Relaxed surfaces of Ti3PtN (Cmcm)

Miller indices refer to the conventional cell with roughly a = 3.1 Å, b = 10.6 Å, c = 8.2 Å. A slab's termination, or an adsorbate's site, needn't be the most stable one. Unless it was free, the lattice is the bulk crystal's, which may come from another functional.

A (011) slab (8 N, 8 Pt and 24 Ti atoms), relaxed in r2SCAN:
40
Lattice="3.0503 0 0 0 13.6384 0 0 0 27.2614" pbc="T T F"
Ti 0 12.76 7.537
Ti 1.525 10.333 7.735
Ti 0 2.995 8.316
Pt 1.525 0.889 8.626
N 1.525 4.346 8.649
Pt 1.525 7.825 8.814
N 0 11.162 8.785
Ti 0 5.643 9.15
Ti 1.525 11.996 9.933
Ti 0 9.546 10.095
Ti 1.525 3.48 10.642
Ti 0 1.008 10.817
Ti 1.525 7.296 11.463
N 1.525 1.839 11.968
Pt 0 5.227 11.957
N 0 8.611 11.993
Pt 0 12.061 12.076
Ti 1.525 9.938 12.495
Ti 0 2.661 13.132
Ti 1.525 0.214 13.334
Ti 0 7.729 13.928
Ti 1.525 5.283 14.129
Ti 0 11.644 14.766
Pt 1.525 9.521 15.185
Pt 1.525 2.716 15.305
N 0 6.105 15.293
N 1.525 12.971 15.268
Ti 0 0.648 15.799
Ti 1.525 6.936 16.445
Ti 0 4.464 16.62
Ti 1.525 12.035 17.167
Ti 0 9.586 17.329
Ti 1.525 2.3 18.111
Pt 0 0.119 18.447
N 1.525 10.42 18.477
N 0 3.598 18.612
Pt 0 7.055 18.635
Ti 1.525 4.948 18.946
Ti 0 11.249 19.526
Ti 1.525 8.822 19.724

A (132) slab (12 N, 12 Pt and 36 Ti atoms), relaxed in r2SCAN:
60
Lattice="7.0971 0 0 -3.1641 9.4878 0 0 0 26.3409" pbc="T T F"
Pt 3.205 1.782 7.522
Ti 0.654 1.805 7.699
Ti 3.745 8.003 7.798
N 0.035 3.714 8.002
Ti 5.174 3.184 8.237
Ti 2.051 4.07 8.188
N 1.97 8.396 8.272
Ti -0.014 8.671 8.605
Pt 4.069 5.683 8.701
Ti -0.418 5.489 8.885
Ti 5.486 0.59 9.325
Pt 0.951 0.246 9.606
Ti 1.977 6.976 9.7
Ti 3.054 1.929 10.124
N 5.103 2.476 10.147
Ti 0.059 2.943 10.137
N -0.012 7.216 10.067
Ti -2.002 7.352 10.567
Pt 2.076 4.539 10.663
Ti 4.769 4.387 10.898
Ti 0.329 8.852 11.409
Pt 3.011 8.705 11.646
Ti 0.045 5.856 11.697
N 3.151 1.308 12.132
Ti 5.161 1.795 12.091
Ti 1.14 0.793 12.217
N -1.97 6.047 12.175
Ti 3.113 6.259 12.619
Pt 0.123 3.377 12.715
Ti 2.793 3.247 12.897
Ti -1.596 7.706 13.444
Pt 1.074 7.576 13.626
Ti 5.182 4.693 13.722
Ti 3.222 0.672 14.124
N 1.211 0.157 14.209
N 3.167 4.905 14.166
Ti 3.134 9.158 14.25
Ti 1.152 5.096 14.644
Pt 5.284 2.248 14.695
Ti 0.869 2.1 14.932
Ti 3.526 6.565 15.443
Pt -0.878 6.413 15.678
Ti 3.2 3.601 15.774
Ti 1.138 8.009 16.204
N 3.192 8.477 16.194
Ti -1.857 9.024 16.216
N 1.21 3.737 16.274
Ti -0.779 3.977 16.641
Pt 3.411 1.219 16.735
Ti 5.973 0.875 17.016
Ti 1.616 5.463 17.456
Pt 4.226 5.27 17.64
Ti 1.211 2.282 17.736
N -0.773 2.557 18.069
Ti 3.121 7.769 18.104
Ti -0.854 6.882 18.153
N 1.163 7.239 18.339
Ti 4.549 2.95 18.543
Ti 0.544 9.148 18.642
Pt -2.008 9.17 18.819

A (010) slab (6 N, 6 Pt and 18 Ti atoms), relaxed in r2SCAN with the first 10 atoms held:
30
Lattice="3.0503 0 0 0 8.2625 0 0 0 29.6521" pbc="T T F"
Pt 0 2.066 12.839
Pt 1.525 6.197 12.775
Ti 0 4.546 14.163
Ti 0 7.847 14.163
Ti 1.525 2.066 15.037
N 1.525 0 15.52
N 1.525 4.131 15.52
Ti 1.525 6.197 16.004
Ti 0 0.415 16.877
Ti 0 3.716 16.877
Pt 0 6.197 7.416
Pt 1.525 2.066 7.605
Ti 1.525 4.514 8.746
Ti 1.525 7.879 8.746
Ti 0 2.066 9.67
N 0 4.144 10.089
N 0 8.25 10.089
Ti 0 6.197 10.578
Ti 1.525 0.401 11.458
Ti 1.525 3.73 11.458
Pt 1.525 2.066 18.243
Pt 0 6.197 18.196
Ti 1.525 4.56 19.626
Ti 1.525 7.834 19.626
Ti 0 2.066 20.408
N 0 0.034 20.97
N 0 4.097 20.97
Ti 0 6.197 21.437
Ti 1.525 0.487 22.219
Ti 1.525 3.644 22.219

A (012) slab (12 N, 12 Pt and 36 Ti atoms), relaxed in r2SCAN:
60
Lattice="3.0503 0 0 0 23.221 0 0 0 26.2598" pbc="T T F"
Pt 0 0.634 7.647
Ti 1.525 7.334 7.703
N 0 8.542 8.195
Ti 1.525 18.967 8.312
N 0 20.368 8.255
Ti 1.525 2.739 8.387
Ti 1.525 21.734 8.425
Ti 1.525 14.937 8.592
Ti 1.525 9.647 9.059
Pt 0 16.972 9.14
Pt 1.525 5.316 9.161
Ti 0 12.646 9.377
Ti 0 7.397 10.116
Ti 0 0.819 10.163
N 1.525 13.709 10.225
N 1.525 2.211 10.362
Ti 0 20.061 10.417
Ti 0 3.652 10.493
Pt 0 10.469 11.058
Ti 0 14.829 11.094
Pt 1.525 22.141 11.15
Ti 1.525 17.709 11.204
Ti 1.525 12.493 11.954
Ti 1.525 5.849 12.134
N 0 18.824 12.105
N 0 7.245 12.217
Ti 1.525 8.659 12.254
Ti 1.525 1.86 12.43
Ti 1.525 19.934 13.012
Pt 1.525 15.548 13.096
Pt 0 3.923 13.164
Ti 0 22.759 13.248
Ti 0 17.611 13.829
Ti 0 10.812 14.005
N 1.525 12.226 14.043
Ti 0 13.623 14.126
N 1.525 0.647 14.155
Ti 0 6.978 14.306
Ti 0 1.763 15.056
Pt 0 20.552 15.11
Ti 1.525 4.643 15.166
Pt 1.525 9.002 15.202
Ti 1.525 15.819 15.766
Ti 1.525 22.632 15.843
N 0 17.26 15.897
N 0 5.762 16.035
Ti 1.525 12.074 16.144
Ti 1.525 18.652 16.097
Ti 1.525 6.825 16.882
Pt 1.525 2.499 17.12
Pt 0 14.156 17.098
Ti 0 9.825 17.201
Ti 0 4.534 17.668
Ti 0 20.958 17.835
Ti 0 0.505 17.948
Ti 0 16.732 17.873
N 1.525 22.324 18.005
N 1.525 10.93 18.065
Ti 0 12.137 18.557
Pt 1.525 18.837 18.613

A (134) slab (14 N, 14 Pt and 42 Ti atoms), relaxed in r2SCAN:
70
Lattice="7.0971 0 0 0.7688 12.4604 0 0 0 26.6561" pbc="T T F"
Pt 3.197 0.98 7.662
Ti 0.541 1.143 7.666
Ti 3.82 10.68 7.887
Ti 5.176 2.219 8.668
N 7.183 2.791 8.666
N 3.697 8.924 8.713
Ti 2.118 3.153 8.959
Pt 1.794 11.592 9.04
Ti 6.307 11.919 9.029
Ti 1.828 9.045 9.322
Ti 3.88 7.2 9.726
Pt 4.15 4.554 9.859
Ti 6.729 4.222 10.047
Ti 3.095 0.494 10.123
N 1.971 7.256 10.243
N 5.134 0.999 10.302
Ti 4.288 10.101 10.433
Ti 7.169 1.446 10.459
Pt 6.874 9.892 10.636
Ti 7.082 7.263 10.795
Ti 2.044 5.45 11.192
Pt 2.088 2.799 11.416
Ti 4.775 2.585 11.591
N 7.136 5.462 11.743
Ti 1.895 11.205 11.664
N 3.906 11.703 11.79
Ti 5.91 12.212 11.936
Ti 2.327 8.381 12.028
Pt 5.006 8.151 12.098
Ti 5.114 5.517 12.222
Ti 7.156 3.678 12.828
Ti 2.761 0.86 13.135
Pt 0.082 1.031 13.056
Ti 7.037 9.472 13.229
N 5.131 3.733 13.328
N 1.966 9.964 13.328
Ti 3.993 10.455 13.427
Ti 7.5 6.607 13.522
Pt 3.082 6.436 13.6
Ti 3.105 3.789 13.828
Ti 5.147 1.95 14.434
Ti 1.606 11.547 14.628
Pt 6.024 11.776 14.558
Ti 5.12 7.715 14.72
N 3.126 2.005 14.913
N 7.124 8.224 14.866
Ti 2.038 8.722 14.992
Ti 5.487 4.882 15.065
Pt 1.076 4.668 15.24
Ti 1.12 2.017 15.464
Ti 3.18 0.204 15.861
Pt 4.156 10.035 16.02
Ti 3.092 6.021 16.198
Ti 6.742 9.827 16.223
N 1.193 0.211 16.413
N 5.127 6.468 16.354
Ti 7.166 6.972 16.533
Ti 3.532 3.245 16.609
Pt 6.111 2.913 16.797
Ti 6.381 0.267 16.93
Ti 2.105 10.882 17.334
Ti 4.723 8.009 17.627
Pt 2.139 8.335 17.617
Ti 1.046 4.314 17.697
N 7.333 11.004 17.944
N 3.079 4.676 17.99
Ti 5.085 5.248 17.988
Ti 7.21 9.247 18.77
Ti 2.623 6.324 18.99
Pt 7.064 6.487 18.994

A (001) slab (4 N, 4 Pt and 12 Ti atoms), relaxed in r2SCAN with the first 7 atoms held:
20
Lattice="3.0503 0 0 1.5251 5.4253 0 0 0 29.5746" pbc="T T F"
Ti 1.525 1.357 13.132
N 0 0 13.547
Ti 3.05 4.069 13.962
Ti 3.05 0.483 15.613
Pt 1.525 2.681 15.613
Ti 3.05 4.069 17.263
N 0 0 17.678
Ti 3.05 0.411 7.475
Pt 1.525 2.579 7.458
Ti 3.05 4.052 8.988
N 1.525 5.417 9.452
Ti 1.525 1.347 9.817
Pt 3.05 2.742 11.476
Ti 1.525 4.949 11.482
Ti 1.525 1.367 18.096
Ti 1.525 4.943 19.71
Pt 3.05 2.673 19.815
Ti 1.525 1.238 21.472
N 1.525 5.33 21.898
Ti 3.05 4.017 22.014

A (112) slab (20 N, 20 Pt and 60 Ti atoms), relaxed in r2SCAN:
100
Lattice="10.2706 0 0 -1.8118 11.1247 0 0 0 26.6672" pbc="T T F"
N 3.363 0.879 7.568
N 8.445 0.466 7.721
Pt -0.021 3.609 8.015
Ti 2.123 2.179 8.054
Ti 1.197 7.646 8.143
Pt -0.913 8.941 8.057
Ti 4.968 1.436 8.452
Ti 10.107 0.187 8.621
Ti 8.02 2.143 8.56
Ti 4.104 6.876 8.566
Ti 6.994 7.733 8.614
Ti 6.22 4.96 8.745
Ti 5.354 10.558 8.663
Ti 9.2 5.896 8.81
Ti 1.015 10.712 8.898
Ti 1.818 5.094 9.137
Pt 3.131 9.185 9.129
Pt 4.024 3.744 9.168
N 1.527 1.084 9.65
N 6.671 1.07 9.706
N 5.737 6.628 9.792
N 0.599 6.655 9.766
Ti 0.235 2.605 10.335
Pt 8.245 4.061 10.351
Ti -0.637 8.219 10.435
Pt 7.331 9.6 10.366
Ti 3.169 1.819 10.848
Ti 6.059 2.719 10.843
Ti 2.258 7.357 10.857
Ti 5.118 8.284 10.911
Ti 3.575 11.116 10.964
Ti 8.303 0.885 11.091
Ti 4.505 5.547 11.053
Ti 7.393 6.478 11.062
Ti 0.949 0.096 11.417
Pt 2.232 4.258 11.548
Ti -0.001 5.681 11.509
Pt 1.357 9.828 11.501
N 4.839 1.621 12.12
N 9.98 1.616 12.104
N 3.921 7.191 12.177
N 9.053 7.211 12.171
Pt 6.505 4.561 12.72
Ti 8.75 3.151 12.787
Ti 7.823 8.738 12.825
Pt 5.564 10.129 12.754
Ti 1.372 2.344 13.175
Ti 4.269 3.262 13.255
Ti 0.453 7.935 13.253
Ti 3.342 8.845 13.287
Ti 3.611 0.506 13.38
Ti 6.5 1.416 13.414
Ti 2.684 6.09 13.413
Ti 5.58 7.007 13.493
Ti 9.401 0.613 13.842
Pt 0.448 4.791 13.947
Ti 8.474 6.2 13.88
Pt -0.423 10.347 13.913
N 8.171 2.14 14.496
N 3.032 2.16 14.49
N 2.114 7.73 14.547
N 7.243 7.735 14.564
Pt 4.721 5.093 15.119
Ti 6.954 3.67 15.158
Pt 3.784 10.648 15.166
Ti 6.003 9.256 15.25
Ti -0.44 2.874 15.605
Ti 2.447 3.804 15.614
Ti -1.351 8.466 15.576
Ti 1.566 9.36 15.703
Ti 1.835 1.067 15.756
Ti 4.695 1.995 15.81
Ti 0.894 6.632 15.824
Ti 3.784 7.532 15.819
Ti 7.59 1.132 16.232
Pt 8.978 5.291 16.316
Ti 6.718 6.746 16.332
Pt 8.081 10.876 16.301
N 1.216 2.723 16.875
N 6.354 2.696 16.901
N 0.282 8.282 16.962
N 5.426 8.267 17.017
Pt 3.822 0.166 17.538
Ti 5.135 4.258 17.53
Pt 2.929 5.607 17.499
Ti 4.126 9.764 17.769
Ti 8.024 3.455 17.858
Ti 0.732 4.391 17.922
Ti 7.117 9.164 18.046
Ti -0.213 9.917 18.004
Ti -0.041 1.618 18.053
Ti 2.849 2.476 18.101
Ti -1.068 7.208 18.108
Ti 1.985 7.915 18.215
Ti 5.756 1.705 18.525
Pt 7.865 0.41 18.61
Ti 4.83 7.172 18.613
Pt 6.974 5.742 18.652
N 8.778 8.885 18.946
N 3.59 8.473 19.099

A (025) slab (14 N, 14 Pt and 42 Ti atoms), relaxed in r2SCAN with the first 25 atoms held:
70
Lattice="3.0503 0 0 1.5251 28.3571 0 0 0 25.7698" pbc="T T F"
Pt 1.525 6.01 10.918
Ti 3.05 20.62 11.05
N 1.525 14.366 11.304
Ti 3.05 8.112 11.558
Pt 1.525 22.722 11.69
Ti 3.05 1.364 12.096
N 1.525 2.782 12.094
Ti 3.05 4.201 12.093
Ti 3.05 15.543 12.097
Ti 1.525 18.379 12.092
Pt 3.05 11.2 12.499
Ti 1.525 25.81 12.631
N 3.05 19.556 12.885
Ti 1.525 13.302 13.139
Pt 3.05 27.912 13.271
Ti 1.525 6.554 13.677
N 3.05 7.972 13.675
Ti 1.525 9.391 13.673
Ti 1.525 20.733 13.677
Ti 3.05 23.569 13.673
Pt 1.525 16.39 14.08
Ti 1.525 2.643 14.211
N 1.525 24.746 14.466
Ti 3.05 18.492 14.72
Pt 3.05 4.745 14.852
Ti 3.05 2.707 7.651
Pt 3.05 24.187 8.018
N 1.525 3.947 8.093
Ti 3.05 10.311 8.064
Pt 1.525 12.347 8.584
Ti 1.525 26.356 8.575
Ti 3.05 5.085 8.918
N 3.05 20.755 8.88
Ti 1.525 22.129 8.949
Ti 1.525 8.067 8.97
Ti 1.525 19.356 9.052
Pt 3.05 0.699 9.178
Ti 1.525 15.374 9.537
N 3.05 9.173 9.751
Ti 1.525 2.842 10.011
Pt 3.05 17.466 10.052
Ti 1.525 10.362 10.526
Ti 3.05 13.188 10.511
Ti 3.05 24.562 10.507
N 1.525 25.979 10.564
Ti 3.05 27.447 10.577
Ti 3.05 0.412 15.225
Ti 3.05 11.65 15.186
N 1.525 13.117 15.2
Ti 3.05 14.525 15.258
Ti 3.05 25.921 15.281
Pt 3.05 21.474 15.72
Ti 3.05 7.91 15.758
N 1.525 1.586 16.023
Ti 1.525 23.668 16.257
Pt 1.525 10.049 16.595
Ti 3.05 2.711 16.788
Ti 1.525 16.887 16.802
Ti 1.525 5.679 16.85
N 3.05 18.253 16.898
Ti 1.525 19.644 16.869
Ti 1.525 12.728 17.191
Pt 1.525 26.795 17.291
Ti 1.525 0.485 17.737
N 3.05 6.813 17.68
Pt 3.05 14.871 17.769
Ti 1.525 8.05 18.125
Ti 3.05 22.206 18.208
Ti 3.05 24.896 18.304
N 1.525 23.498 18.465

A (010) slab (12 N, 12 Pt and 36 Ti atoms), relaxed in r2SCAN:
60
Lattice="3.0503 0 0 0 16.525 0 0 0 31.0401" pbc="T T F"
Pt 0 14.401 7.31
Pt 1.525 10.275 7.609
Ti 1.525 4.617 8.802
Ti 1.525 7.894 8.808
Ti 1.525 12.83 8.769
Ti 1.525 15.993 8.772
Ti 0 2.056 9.587
Ti 0 10.339 9.662
N 0 4.152 10.039
N 0 8.24 10.09
N 0 12.422 10.106
N 0 16.486 10.069
Ti 0 6.189 10.597
Ti 0 14.459 10.646
Ti 1.525 0.437 11.403
Ti 1.525 3.708 11.386
Ti 1.525 8.662 11.458
Ti 1.525 11.977 11.469
Pt 0 2.065 12.83
Pt 1.525 6.202 12.779
Pt 0 10.325 12.849
Pt 1.525 14.456 12.801
Ti 0 4.542 14.141
Ti 0 7.85 14.168
Ti 0 12.802 14.187
Ti 0 16.118 14.162
Ti 1.525 2.063 15.027
Ti 1.525 10.331 15.043
N 1.525 0 15.52
N 1.525 4.13 15.498
N 1.525 8.263 15.52
N 1.525 12.395 15.542
Ti 1.525 6.194 15.997
Ti 1.525 14.462 16.013
Ti 0 0.407 16.878
Ti 0 3.723 16.853
Ti 0 8.675 16.872
Ti 0 11.983 16.9
Pt 1.525 2.069 18.239
Pt 0 6.2 18.191
Pt 0 14.46 18.21
Pt 1.525 10.323 18.261
Ti 1.525 4.548 19.571
Ti 1.525 7.863 19.582
Ti 1.525 16.088 19.638
Ti 1.525 12.817 19.654
Ti 0 2.066 20.394
Ti 0 10.336 20.443
N 0 4.103 20.934
N 0 8.285 20.95
N 0 0.039 20.971
N 0 12.373 21.001
Ti 0 6.186 21.378
Ti 0 14.469 21.453
Ti 1.525 8.631 22.232
Ti 1.525 11.908 22.238
Ti 1.525 0.533 22.268
Ti 1.525 3.695 22.271
Pt 1.525 6.25 23.431
Pt 0 2.124 23.73

A (114) slab (14 N, 14 Pt and 42 Ti atoms), relaxed in r2SCAN:
70
Lattice="5.6356 0 0 -2.3337 14.3608 0 0 0 26.2697" pbc="T T F"
Ti 1.678 13.57 7.564
Pt 3.163 1.789 7.752
Ti 2.311 5.938 7.91
N 0.802 4.752 8.213
Ti 1 8.492 8.152
N 2.36 11.87 8.164
Ti 0.551 1.044 8.288
Ti 4.823 3.657 8.418
Pt 4.165 7.785 8.47
Ti 3.29 10.202 8.754
Ti 0.738 11.26 9.13
Pt -0.159 13.717 9.291
Ti 1.762 3.458 9.396
Ti 0.296 6.136 9.663
N 0.026 2.396 9.751
N 1.662 9.565 9.787
Ti 2.989 13.037 9.828
Ti 3.954 1.228 10.034
Pt 3.416 5.319 10.111
Ti 2.517 7.826 10.477
Ti -0.081 8.884 10.727
Pt -1.023 11.308 11.036
Ti 0.895 1.118 11.15
Ti -0.432 3.644 11.377
N 2.476 14.321 11.447
N 0.806 7.148 11.47
Ti 2.089 10.617 11.543
Ti 0.768 13.18 11.735
Pt 2.661 2.97 11.873
Ti 1.702 5.416 12.158
Ti -0.912 6.474 12.408
Pt 3.803 8.945 12.709
Ti 3.378 13.068 12.819
Ti 4.361 1.268 13.048
N 0 4.754 13.135
N 1.651 11.934 13.135
Ti 1.274 8.239 13.222
Ti -0.077 10.8 13.451
Pt 1.832 0.563 13.561
Ti 0.912 3.034 13.862
Ti 3.934 4.091 14.112
Pt 2.974 6.538 14.396
Ti 2.534 10.689 14.534
Ti 1.213 13.252 14.727
N 4.83 2.36 14.8
N 0.826 9.547 14.823
Ti 0.432 5.864 14.892
Ti -0.895 8.389 15.12
Pt -1.311 12.56 15.234
Ti 0.081 0.624 15.543
Ti 3.118 1.682 15.793
Pt 2.22 4.189 16.158
Ti 1.682 8.28 16.236
Ti 0.312 10.832 16.442
N -0.026 7.112 16.519
N 1.639 14.304 16.483
Ti -0.296 3.372 16.607
Ti 3.873 6.049 16.873
Pt 3.461 10.151 16.979
Ti 2.564 12.609 17.14
Ti 0.012 13.667 17.515
Pt 1.471 1.723 17.799
Ti 0.812 5.851 17.852
Ti -0.551 8.464 17.982
Ti 4.635 1.016 18.118
N 4.834 4.755 18.057
N 0.942 11.998 18.106
Ti 3.324 3.57 18.36
Pt 2.472 7.719 18.517
Ti 1.624 10.298 18.706

A (023) slab (10 N, 10 Pt and 30 Ti atoms), relaxed in r2SCAN with the first 20 atoms held:
50
Lattice="3.0503 0 0 1.5251 18.2531 0 0 0 27.3351" pbc="T T F"
Pt 1.525 4.48 11.419
Ti 1.525 14.009 11.623
Ti 1.525 8.827 11.775
Ti 1.525 17.953 11.774
N 1.525 1.098 12.018
Ti 3.05 2.495 12.262
Ti 3.05 11.621 12.262
Ti 3.05 6.439 12.413
Pt 3.05 15.968 12.618
N 1.525 12.643 13.246
Pt 3.05 9.318 13.875
Ti 1.525 0.594 14.079
Ti 1.525 4.538 14.23
Ti 3.05 13.665 14.23
N 3.05 5.935 14.474
Ti 1.525 7.333 14.718
Ti 1.525 16.459 14.718
Ti 1.525 11.277 14.869
Pt 3.05 2.553 15.073
N 3.05 17.481 15.702
Ti 3.05 1.871 7.688
N 1.525 3.041 8.27
Pt 1.525 17.935 9.108
Ti 3.05 4.042 9.269
Ti 3.05 9.17 9.296
Ti 3.05 13.094 9.433
N 1.525 14.488 9.516
Ti 3.05 15.849 9.771
Ti 1.525 6.824 9.858
Ti 1.525 1.7 10.005
Pt 1.525 11.093 10.118
N 3.05 7.799 10.806
Pt 1.525 14.065 16.389
Ti 3.05 5.509 16.551
Ti 3.05 9.261 16.634
Ti 3.05 0.243 16.706
N 1.525 10.699 16.879
Ti 1.525 3.087 17.139
Ti 3.05 12.071 17.207
Ti 3.05 16.087 17.281
Pt 1.525 7.415 17.719
N 3.05 4.106 18.122
Pt 1.525 0.781 18.841
Ti 1.525 9.995 18.787
Ti 1.525 5.112 19.026
Ti 1.525 14.233 19.122
N 3.05 15.579 19.408
Ti 1.525 16.979 19.485
Ti 3.05 2.736 19.623
Pt 3.05 12.043 19.71
